Relaxed point defects in Sb16Se21S3 (P-1)

Each is one defect in a periodic cell, named by the atoms that it adds and removes. Nearby atoms may have rearranged, and its site needn't be the most stable one. Unless it was free, the lattice is the bulk crystal's, which may come from another functional.

Li in place of one Sb atom (LiS6Sb31Se42, charge -2), relaxed in r2SCAN+rVV10:
80
Lattice="14.0461 -0.0598 -0.0015 -5.0119 13.1232 -0.0068 4.5357 6.5214 11.9805" pbc="T T T"
Sb 10.254 1.316 0.405
Sb 0.717 7.918 0.442
Sb 3.114 11.121 0.354
S 2.784 1.688 0.51
Li 12.233 4.806 0.515
Se 5.227 4.821 0.6
Se 9.761 11.362 0.622
Se 7.5 8.068 0.667
Se 0.891 10.347 1.542
Se 10.131 3.585 1.578
Se -1.46 7.266 1.645
Se 3.035 13.484 1.555
Sb 14.207 1.149 1.732
Sb 2.319 4.282 1.715
Sb 4.729 7.538 1.73
Sb 7.086 10.819 1.694
Se 13.815 3.72 2.354
Se 2.096 6.959 2.534
Se 4.431 10.222 2.484
Se 6.639 13.508 2.496
Se 5.729 2.042 3.461
Se 8.006 5.348 3.505
Se -1.508 11.921 3.474
S 10.307 8.578 3.66
Sb 8.387 2.737 4.176
Sb 12.805 9.12 4.241
Sb 1.107 12.488 4.222
Sb 10.704 5.954 4.303
Se -2.803 15.214 4.442
Se 4.467 5.308 4.483
Se 6.78 8.593 4.458
Se 9.037 11.869 4.468
Se 11.07 3.245 5.32
Se 1.572 9.753 5.322
Se 3.877 13.025 5.326
S 13.171 6.575 5.415
Sb 11.26 12.742 5.638
Sb -0.519 16.027 5.636
Sb 6.718 6.205 5.669
Sb 9.031 9.447 5.669
Sb 14.184 3.503 6.285
Sb 2.352 6.807 6.338
Sb 4.514 10.178 6.31
Sb 6.862 13.374 6.327
S 0.378 13.037 6.521
Se 9.729 6.543 6.644
Se 2.485 16.358 6.614
Se 12.016 9.838 6.66
Se 4.536 7.717 7.509
Se 6.804 10.999 7.519
Se 9.134 14.275 7.508
Se 16.382 4.352 7.558
Sb 12.449 7.11 7.728
Sb 0.737 10.434 7.688
Sb 2.898 13.633 7.656
Sb 5.227 16.906 7.736
S 3.262 11.019 8.326
Se 7.84 17.544 8.44
Se 15.074 7.681 8.464
Se 5.563 14.265 8.474
Se 6.902 6.08 9.45
Se 9.164 9.317 9.436
Se 11.543 12.581 9.437
Se -0.265 15.845 9.445
Sb 8.847 11.976 10.238
Sb 11.216 15.203 10.248
Sb 6.466 8.79 10.265
Sb -0.724 18.558 10.275
Se 10.497 6.018 10.398
Se 12.705 9.244 10.419
Se 3.257 15.929 10.431
Se 15.203 12.432 10.562
Se 3.848 8.169 11.289
Se 6.13 11.464 11.282
Se 8.438 14.686 11.346
S 10.823 17.852 11.423
Sb 10.431 8.446 11.574
Sb 12.834 11.645 11.632
Sb 3.195 18.351 11.558
Sb 15.096 14.918 11.651

Li in place of one Sb atom (LiS6Sb31Se42), relaxed in r2SCAN+rVV10:
80
Lattice="14.0461 -0.0598 -0.0015 -5.0119 13.1232 -0.0068 4.5357 6.5214 11.9805" pbc="T T T"
Li 12.368 4.33 0.229
Sb 10.184 1.291 0.329
Sb 0.941 7.735 0.414
Sb 3.023 11.11 0.354
S 2.787 1.652 0.524
Se 5.203 4.818 0.629
Se 7.539 8.151 0.634
Se 9.634 11.62 0.709
Se 10.178 3.577 1.482
Se 2.988 13.472 1.55
Sb 14.168 1.009 1.578
Se 0.846 10.224 1.554
Sb 2.466 4.36 1.714
Se -1.154 6.499 1.721
Sb 4.883 7.587 1.744
Sb 6.947 10.876 1.729
Se 2.306 6.993 2.539
Se 4.378 10.227 2.492
Se 6.596 13.528 2.451
Se 13.83 4.399 2.575
Se 5.727 2.03 3.458
Se 8.025 5.33 3.482
Se -1.488 11.915 3.477
S 10.35 8.557 3.576
Sb 8.373 2.717 4.177
Sb 1.125 12.484 4.223
Sb 10.707 5.97 4.326
Sb 12.853 9.165 4.281
Se -2.858 15.257 4.346
Se 6.769 8.586 4.435
Se 9.018 11.899 4.403
Se 4.464 5.308 4.479
Se 11.079 3.236 5.343
Se 1.555 9.747 5.322
Se 3.89 13.013 5.324
S 13.166 6.583 5.472
Sb 6.754 6.185 5.649
Sb 9.049 9.44 5.563
Sb 11.203 12.81 5.583
Sb -0.592 16.035 5.588
Sb 4.548 10.168 6.347
Sb 6.843 13.39 6.34
Sb 14.126 3.559 6.351
Sb 2.352 6.816 6.371
S 0.406 13.016 6.533
Se 9.703 6.568 6.646
Se 12.026 9.86 6.647
Se 2.475 16.352 6.599
Se 4.555 7.702 7.527
Se 6.834 10.986 7.513
Se 9.134 14.285 7.492
Se 16.395 4.353 7.571
Sb 2.887 13.619 7.64
Sb 0.736 10.456 7.683
Sb 5.195 16.889 7.74
Sb 12.439 7.127 7.761
S 3.261 11.02 8.342
Se 15.061 7.687 8.479
Se 5.566 14.262 8.492
Se 7.812 17.564 8.495
Se 6.876 6.051 9.502
Se 9.181 9.291 9.454
Se 11.511 12.605 9.48
Se -0.276 15.997 9.52
Sb 6.567 8.739 10.245
Sb 8.886 11.97 10.218
Sb 11.109 15.249 10.258
Sb -0.822 18.674 10.261
Se 10.455 5.993 10.437
Se 12.662 9.265 10.426
Se 15.132 12.514 10.501
Se 3.292 15.833 10.521
Se 3.772 8.34 11.264
Se 6.137 11.477 11.319
Se 8.468 14.678 11.355
S 10.755 17.878 11.409
Sb 10.419 8.418 11.635
Sb 15.018 14.922 11.567
Sb 3.219 18.287 11.619
Sb 12.845 11.623 11.688

Li in place of one Sb atom (LiS6Sb31Se42, charge -1, atomic moments summing to 0.7 μB), relaxed in r2SCAN+rVV10:
80
Lattice="14.0461 -0.0598 -0.0015 -5.0119 13.1232 -0.0068 4.5357 6.5214 11.9805" pbc="T T T"
Sb 3.095 11.138 0.341
Sb 10.25 1.328 0.377
Li 12.244 4.813 0.43
Sb 0.709 7.925 0.396
S 2.791 1.687 0.513
Se 5.199 4.834 0.627
Se 7.488 8.072 0.706
Se 9.74 11.379 0.652
Se 0.882 10.334 1.541
Se 10.193 3.599 1.572
Se -1.448 7.21 1.625
Se 3.046 13.499 1.561
Sb 14.197 1.146 1.692
Sb 2.318 4.308 1.656
Sb 4.7 7.569 1.724
Sb 7.059 10.84 1.709
Se 13.816 3.725 2.361
Se 2.073 6.948 2.513
Se 4.405 10.239 2.487
Se 6.646 13.526 2.489
Se 5.724 2.038 3.466
Se 8.006 5.338 3.505
Se -1.504 11.921 3.483
S 10.308 8.587 3.645
Sb 8.374 2.729 4.197
Sb 1.104 12.495 4.227
Sb 10.692 5.969 4.309
Sb 12.8 9.126 4.262
Se 6.774 8.594 4.448
Se -2.81 15.223 4.425
Se 4.452 5.311 4.474
Se 9.033 11.879 4.462
Se 11.065 3.255 5.321
Se 1.574 9.744 5.319
Se 3.887 13.022 5.324
S 13.164 6.578 5.419
Sb 11.251 12.76 5.634
Sb -0.541 16.034 5.634
Sb 6.707 6.208 5.66
Sb 9.028 9.449 5.657
Sb 14.179 3.512 6.312
Sb 2.349 6.803 6.349
Sb 4.514 10.176 6.318
Sb 6.873 13.375 6.334
S 0.385 13.031 6.528
Se 9.712 6.547 6.646
Se 2.487 16.355 6.625
Se 12.021 9.844 6.669
Se 4.539 7.709 7.513
Se 6.813 10.997 7.523
Se 9.147 14.275 7.516
Se 16.392 4.345 7.57
Sb 2.904 13.628 7.649
Sb 12.44 7.112 7.727
Sb 0.748 10.43 7.683
Sb 5.226 16.906 7.735
S 3.269 11.015 8.336
Se 15.065 7.674 8.468
Se 5.567 14.27 8.475
Se 7.838 17.55 8.456
Se 6.905 6.069 9.471
Se 9.176 9.317 9.456
Se 11.537 12.584 9.481
Se -0.274 15.849 9.5
Sb 6.492 8.761 10.248
Sb 8.826 11.974 10.247
Sb 11.2 15.209 10.282
Sb -0.738 18.576 10.294
Se 10.491 6.023 10.418
Se 12.712 9.246 10.434
Se 3.249 15.928 10.443
Se 15.179 12.446 10.543
Se 6.106 11.471 11.24
Se 3.84 8.187 11.263
Se 8.42 14.7 11.331
S 10.815 17.858 11.425
Sb 10.437 8.439 11.604
Sb 12.846 11.638 11.642
Sb 3.201 18.349 11.591
Sb 15.109 14.9 11.668
